Relaxed structures: ScSi on InAlP2(110)

The contact is strained to fit the semiconductor's face, in one or more orientations, and the learned potential PET-MAD chose the terminations. DFT then relaxed each cell, with the semiconductor's middle held.

A periodic cell with two interfaces (Al24In23P52Sc33Si27), relaxed in r2SCAN:
159
Lattice="8.0236 0 0 0 11.384 0 1.9845 -2.0532 37.3683" pbc="T T T"
In 2.006 2.846 0
In 6.018 2.846 0
P 0 4.398 0
P 4.012 4.398 0
In 2.006 8.538 0
In 6.018 8.538 0
P 0 10.09 0
P 4.012 10.09 0
Al 4.012 0 2.006
Al 8.024 0 2.006
P 2.006 1.294 2.006
P 6.018 1.294 2.006
Al 4.012 5.692 2.006
Al 8.024 5.692 2.006
P 2.006 6.986 2.006
P 6.018 6.986 2.006
In 2.006 2.846 4.012
In 6.018 2.846 4.012
P 4.012 4.398 4.012
P 8.024 4.398 4.012
In 2.006 8.538 4.012
In 6.018 8.538 4.012
P 4.012 10.09 4.012
P 8.024 10.09 4.012
Al 4.012 0 6.018
Al 8.024 0 6.018
P 2.006 1.294 6.018
P 6.018 1.294 6.018
Al 4.012 5.692 6.018
Al 8.024 5.692 6.018
P 2.006 6.986 6.018
P 6.018 6.986 6.018
In 6.006 2.818 8.047
P 4.017 4.384 7.985
P 8.013 4.36 7.977
In 1.987 8.532 8.025
In 6.031 8.554 8.014
P 4.001 10.051 8.016
P 8.03 10.097 8.044
In 2.015 2.841 8.058
Al 4.019 5.709 9.928
Al 4.002 -0.021 9.995
Al 8 0.064 10.023
P 5.977 1.301 10.049
Al 7.981 5.625 9.952
P 2.011 1.31 10.072
P 1.975 6.991 10.096
P 6.02 7.044 10.092
P 7.948 4.244 11.935
P 4.067 4.357 11.918
P 3.972 10.387 12.171
P 8.014 10.52 12.179
Sc 5.965 2.537 12.317
In 1.932 8.822 12.323
In 6.05 8.912 12.345
Sc 1.959 5.816 12.413
In 2.697 2.034 12.45
Sc 6.04 5.957 12.457
Sc 4.005 8.013 14.545
Sc 4.014 0.324 14.551
Sc 8.005 0.303 14.576
Sc 4.003 4.161 14.615
Sc 8.011 4.166 14.602
Sc 8.01 7.992 14.569
Si 6.018 2.232 15.091
Si 1.966 2.239 15.228
Si 1.999 6.021 15.165
Si 6.005 6.042 15.195
Si 1.996 9.876 15.255
Si 6.01 9.871 15.273
Si 1.994 7.94 16.712
Si 5.993 7.944 16.735
Si 1.989 0.359 16.809
Si 6.007 0.384 16.779
Si 6.001 4.137 16.759
Si 1.986 4.169 16.787
Sc 3.989 2.255 17.329
Sc 3.995 6.029 17.312
Sc 8.003 6.023 17.316
Sc 3.997 9.867 17.338
Sc 8.009 9.855 17.348
Sc 8.004 2.26 17.354
Sc 1.99 4.12 19.55
Sc 6.001 4.097 19.538
Sc 1.992 7.971 19.457
Sc 6.004 7.982 19.464
Sc 1.989 0.391 19.602
Sc 6.002 0.414 19.575
Si 4 6.027 20.033
Si 8.007 6.027 20.034
Si 3.97 9.892 20.088
Si 8.034 9.889 20.089
Si 3.979 2.244 20.188
Si 8.025 2.244 20.194
Si 3.987 7.954 21.515
Si 8.017 7.952 21.518
Si 3.993 4.146 21.741
Si 8.009 4.147 21.742
Si 3.971 0.381 21.835
Si 8.032 0.382 21.837
Sc 1.99 6.048 22.111
Sc 6.002 6.029 22.131
Sc 6.003 9.891 22.133
Sc 1.99 2.284 22.397
Sc 6.001 2.294 22.362
Sc 1.989 9.749 22.362
Sc 4.181 7.879 24.185
Sc 7.822 7.88 24.187
Sc 3.935 4.247 24.73
Sc 8.067 4.246 24.731
Si 1.99 6.376 24.683
Si 6 9.834 24.686
Si 6.001 6.02 24.762
Sc 4.138 0.521 24.857
Sc 7.865 0.521 24.857
P 1.989 2.284 25.106
P 6.001 2.382 25.096
P 1.99 8.635 25.22
P 6 7.943 25.991
P 3.98 4.842 27.241
P 8.019 4.842 27.24
P 4.016 -0.589 27.281
P 7.986 -0.59 27.281
Al 1.988 3.529 27.327
Al 5.999 3.572 27.327
Al 1.989 9.531 27.428
Al 6.001 9.528 27.701
In 3.972 6.44 29.266
In 8.027 6.44 29.266
P 1.987 8.036 29.302
In 3.987 0.822 29.357
In 8.009 0.822 29.357
P 1.986 2.333 29.374
P 5.998 2.337 29.365
P 5.999 7.968 29.466
P 3.99 -0.759 31.351
P 8.002 -0.759 31.351
Al 1.984 3.639 31.351
Al 5.996 3.639 31.351
P 3.99 4.933 31.351
P 8.002 4.933 31.351
Al 1.984 9.331 31.351
Al 5.996 9.331 31.351
In 3.99 0.793 33.357
In 8.002 0.793 33.357
P 1.984 2.345 33.357
P 5.996 2.345 33.357
In 3.99 6.485 33.357
In 8.002 6.485 33.357
P 1.984 8.037 33.357
P 5.996 8.037 33.357
P 3.99 -0.759 35.362
P 8.002 -0.759 35.362
Al 1.984 3.639 35.362
Al 5.996 3.639 35.362
P 3.99 4.933 35.362
P 8.002 4.933 35.362
Al 1.984 9.331 35.362
Al 5.996 9.331 35.362

A periodic cell with two interfaces (Al24In22P52Sc36Si29), relaxed in r2SCAN:
163
Lattice="8.0236 0 0 0 11.384 0 3.7052 4.1154 38.1488" pbc="T T T"
In 2.006 2.846 0
In 6.018 2.846 0
P 0 4.398 0
P 4.012 4.398 0
In 2.006 8.538 0
In 6.018 8.538 0
P 0 10.09 0
P 4.012 10.09 0
P 2.006 1.294 2.006
P 6.018 1.294 2.006
Al 4.012 5.692 2.006
Al 8.024 5.692 2.006
P 2.006 6.986 2.006
P 6.018 6.986 2.006
Al 4.012 11.384 2.006
Al 8.024 11.384 2.006
In 2.006 2.846 4.012
In 6.018 2.846 4.012
P 4.012 4.398 4.012
P 8.024 4.398 4.012
In 2.006 8.538 4.012
In 6.018 8.538 4.012
P 4.012 10.09 4.012
P 8.024 10.09 4.012
P 2.006 1.294 6.018
P 6.018 1.294 6.018
Al 4.012 5.692 6.018
Al 8.024 5.692 6.018
P 2.006 6.986 6.018
P 6.018 6.986 6.018
Al 4.012 11.384 6.018
Al 8.024 11.384 6.018
P 8.05 4.276 7.846
P 4.033 4.306 7.901
P 8.022 10.063 7.955
In 2.03 2.796 8.057
In 6.048 2.791 8.063
P 3.958 10.102 8.136
In 1.976 8.451 8.159
In 5.995 8.521 8.157
Al 7.935 5.548 9.779
Al 4.02 5.65 9.812
Al 8.046 11.431 9.883
Al 3.982 11.616 10.014
P 6.044 6.886 10.136
P 6.039 1.389 10.186
P 1.946 6.77 10.153
P 1.928 1.533 10.308
P 8.412 9.762 11.463
P 7.454 4.093 11.581
In 4.696 3.802 11.678
Sc 1.782 3.818 12.488
P 4.527 11.295 12.476
Sc 1.791 7.893 12.559
P 4.45 7.895 12.6
Sc 1.809 11.501 12.669
Sc 6.668 1.945 12.927
Sc 6.522 6.05 12.986
Sc 6.54 9.613 13.114
Si 3.707 2.023 13.526
Si 3.652 5.888 13.553
Si 3.544 9.655 13.796
Si 7.837 3.951 14.709
Si 7.861 7.762 14.733
Si 7.838 11.544 14.748
Sc 4.89 3.96 15.127
Sc 4.844 7.729 15.293
Sc 4.857 11.593 15.261
Sc 1.798 2.068 15.502
Sc 1.772 5.841 15.528
Sc 1.706 9.671 15.677
Si 6.841 2.069 15.96
Si 6.827 5.844 15.951
Si 6.799 9.662 16.003
Si 2.991 3.953 17.235
Si 2.94 7.745 17.305
Si 2.958 11.559 17.295
Sc 8.028 3.954 17.651
Sc 8.008 7.73 17.678
Sc 8.009 11.569 17.681
Sc 4.956 2.065 18.066
Sc 4.948 5.852 18.071
Sc 4.918 9.645 18.093
Si 1.958 2.067 18.479
Si 1.948 5.839 18.486
Si 1.934 9.648 18.534
Si 6.152 3.959 19.751
Si 6.139 7.749 19.76
Si 6.127 11.54 19.771
Sc 3.147 3.953 20.169
Sc 3.142 7.729 20.207
Sc 3.143 11.553 20.201
Sc 8.111 5.85 20.584
Sc 8.103 9.664 20.613
Sc 8.114 13.443 20.584
Si 5.129 5.842 20.988
Si 5.112 9.643 20.979
Si 5.116 13.452 20.965
Si 9.288 3.967 22.288
Si 9.27 7.766 22.289
Si 9.286 11.562 22.292
Sc 6.347 7.745 22.625
Sc 6.331 3.918 22.688
Sc 6.32 11.567 22.685
Sc 3.245 5.856 23.05
Sc 3.205 9.588 23.062
Sc 3.258 13.523 23.086
Si 8.31 13.444 23.506
Si 8.296 5.856 23.554
Si 8.313 9.738 23.649
Si 4.316 11.461 24.449
P 4.42 7.71 24.453
Si 4.481 4.033 24.683
Sc 9.417 7.696 25.233
Sc 9.596 4.066 25.317
Sc 6.267 6.036 25.464
Sc 5.92 9.636 25.515
Sc 9.682 11.982 25.467
Sc 5.985 13.178 25.639
P 3.543 13.936 26.155
P 7.432 7.984 26.734
P 8.123 13.895 26.654
In 4.092 7.425 27.075
P 9.831 5.593 27.792
P 5.799 11.181 27.849
P 5.614 5.338 27.999
P 9.747 11.013 27.952
Al 3.61 4.006 28.105
Al 7.831 4.163 28.21
Al 7.731 9.745 28.239
Al 3.778 9.885 28.256
In 5.725 12.632 30.033
In 9.694 12.567 30.01
In 5.749 6.896 30.101
In 9.758 6.939 30.065
P 3.664 14.146 30.125
P 3.759 8.493 30.192
P 7.731 8.457 30.212
P 7.733 14.217 30.171
Al 3.705 4.115 32.131
Al 7.717 4.115 32.131
P 5.711 5.41 32.131
P 9.723 5.41 32.131
Al 3.705 9.807 32.131
Al 7.717 9.807 32.131
P 5.711 11.102 32.131
P 9.723 11.102 32.131
In 5.711 6.961 34.137
In 9.723 6.961 34.137
P 3.705 8.513 34.137
P 7.717 8.513 34.137
In 5.711 12.653 34.137
In 9.723 12.653 34.137
P 3.705 14.205 34.137
P 7.717 14.205 34.137
Al 3.705 4.115 36.143
Al 7.717 4.115 36.143
P 5.711 5.41 36.143
P 9.723 5.41 36.143
Al 3.705 9.807 36.143
Al 7.717 9.807 36.143
P 5.711 11.101 36.143
P 9.723 11.101 36.143
